Relaxed structures: P63/mmc AgCoO2(10-10) on F-43m AlAs(110)

2 cells of AgCoO2(10-10) on 3 of AlAs(110), with [1-210] along [001]; the film is strained by −0.7% and −1.8% in the plane and +1.0% along its normal. The learned potential PET-MAD placed the film on the substrate, for up to three pairs of terminations. DFT then relaxed up to 6 Å on each side of the interface, with the rest of the substrate held and the rest of the film rigid, and the same atoms of each slab alone.

The strained slab of P63/mmc AgCoO2(10-10) alone (36 Ag, 36 Co and 72 O atoms), relaxed in r2SCAN+rVV10:
144
Lattice="0 5.6672 0 -12.0219 0 0 0 0 35.84" pbc="T T F"
Ag -1.994 0.128 7.044
Ag -1.994 2.961 7.044
O -11.954 0.127 7.187
O -4.055 0.128 7.191
O -11.954 2.961 7.187
O -4.055 2.962 7.191
Co -11.111 1.544 8.001
Co -4.899 1.545 8.004
Co -11.111 4.378 8.001
Co -4.899 4.378 8.004
Ag -8.005 0.126 8.736
Ag -8.005 2.96 8.736
O -10.069 0.127 8.764
O -5.942 0.128 8.767
O -10.069 2.961 8.764
O -5.942 2.961 8.767
Ag -1.994 1.543 9.53
Ag -1.994 4.377 9.53
O -11.926 1.544 9.641
O -4.084 1.545 9.645
O -11.926 4.378 9.641
O -4.084 4.378 9.645
Co -10.99 0.128 10.449
Co -10.99 2.961 10.449
Co -5.021 0.128 10.452
Co -5.021 2.962 10.452
O -10.063 1.545 11.285
Ag -8.006 1.541 11.259
O -5.948 1.545 11.287
O -10.063 4.378 11.285
Ag -8.006 4.375 11.259
O -5.948 4.378 11.287
O -11.945 0.128 12.091
O -4.066 0.129 12.095
Ag -1.995 0.124 12.065
O -11.945 2.962 12.091
O -4.066 2.962 12.095
Ag -1.995 2.958 12.065
Co -11.012 1.545 12.929
Co -5.001 1.547 12.932
Co -11.012 4.379 12.929
Co -5.001 4.38 12.932
O -10.072 0.134 13.767
Ag -8.008 0.116 13.765
O -5.944 0.122 13.768
Ag -8.008 2.95 13.765
O -10.072 2.968 13.767
O -5.944 2.956 13.768
O -11.955 1.54 14.585
Ag -1.997 1.53 14.589
O -4.061 1.554 14.589
O -11.955 4.374 14.585
O -4.061 4.388 14.589
Ag -1.997 4.364 14.589
Co -11.012 0.128 15.424
Co -5.001 0.13 15.427
Co -11.012 2.962 15.424
Co -5.001 2.963 15.427
Ag -8.008 1.533 16.26
O -5.944 1.539 16.263
O -10.072 1.551 16.262
O -10.072 4.385 16.262
Ag -8.008 4.367 16.26
O -5.944 4.372 16.263
O -11.955 0.123 17.08
O -4.061 0.137 17.084
Ag -1.997 0.114 17.084
Ag -1.997 2.947 17.084
O -11.955 2.957 17.08
O -4.061 2.971 17.084
Co -11.012 1.545 17.918
Co -5.001 1.547 17.922
Co -11.012 4.379 17.918
Co -5.001 4.38 17.922
O -10.072 0.134 18.757
Ag -8.008 0.116 18.755
O -5.944 0.122 18.758
Ag -8.008 2.95 18.755
O -10.072 2.968 18.757
O -5.944 2.956 18.758
O -11.955 1.54 19.575
Ag -1.997 1.53 19.579
O -4.061 1.554 19.579
O -11.955 4.374 19.575
O -4.061 4.388 19.579
Ag -1.997 4.364 19.579
Co -11.012 0.128 20.413
Co -5.001 0.13 20.417
Co -11.012 2.962 20.413
Co -5.001 2.963 20.417
Ag -8.008 1.533 21.249
Ag -8.008 4.367 21.249
O -5.944 1.539 21.253
O -10.072 1.551 21.252
O -10.072 4.385 21.252
O -5.944 4.372 21.253
O -11.955 0.123 22.07
O -4.061 0.137 22.074
Ag -1.997 0.114 22.074
Ag -1.997 2.947 22.074
O -11.955 2.957 22.07
O -4.061 2.971 22.074
Co -11.012 1.545 22.908
Co -5.001 1.547 22.912
Co -11.012 4.379 22.908
Co -5.001 4.38 22.912
O -10.075 0.128 23.745
O -5.936 0.129 23.747
O -10.075 2.961 23.745
O -5.936 2.963 23.747
Ag -8.006 0.123 23.761
Ag -8.006 2.956 23.761
O -11.962 1.545 24.552
O -4.053 1.546 24.556
Ag -1.996 1.539 24.59
O -11.962 4.378 24.552
O -4.053 4.38 24.556
Ag -1.996 4.373 24.59
Co -11.038 0.128 25.384
Co -4.977 0.13 25.388
Co -11.038 2.961 25.384
Co -4.977 2.963 25.388
O -10.098 1.545 26.194
O -5.916 1.546 26.196
O -10.098 4.378 26.194
O -5.916 4.38 26.196
Ag -8.007 1.54 26.266
Ag -8.007 4.374 26.266
O -11.952 0.127 27.072
O -4.061 0.128 27.074
Ag -1.996 0.123 27.12
O -11.952 2.961 27.072
O -4.061 2.961 27.074
Ag -1.996 2.957 27.12
Co -10.905 1.544 27.847
Co -5.106 1.544 27.849
Co -10.905 4.378 27.847
Co -5.106 4.377 27.849
O -10.07 0.126 28.666
O -5.938 0.126 28.672
O -10.07 2.96 28.666
O -5.938 2.96 28.672
Ag -8.003 0.128 28.767
Ag -8.003 2.961 28.767
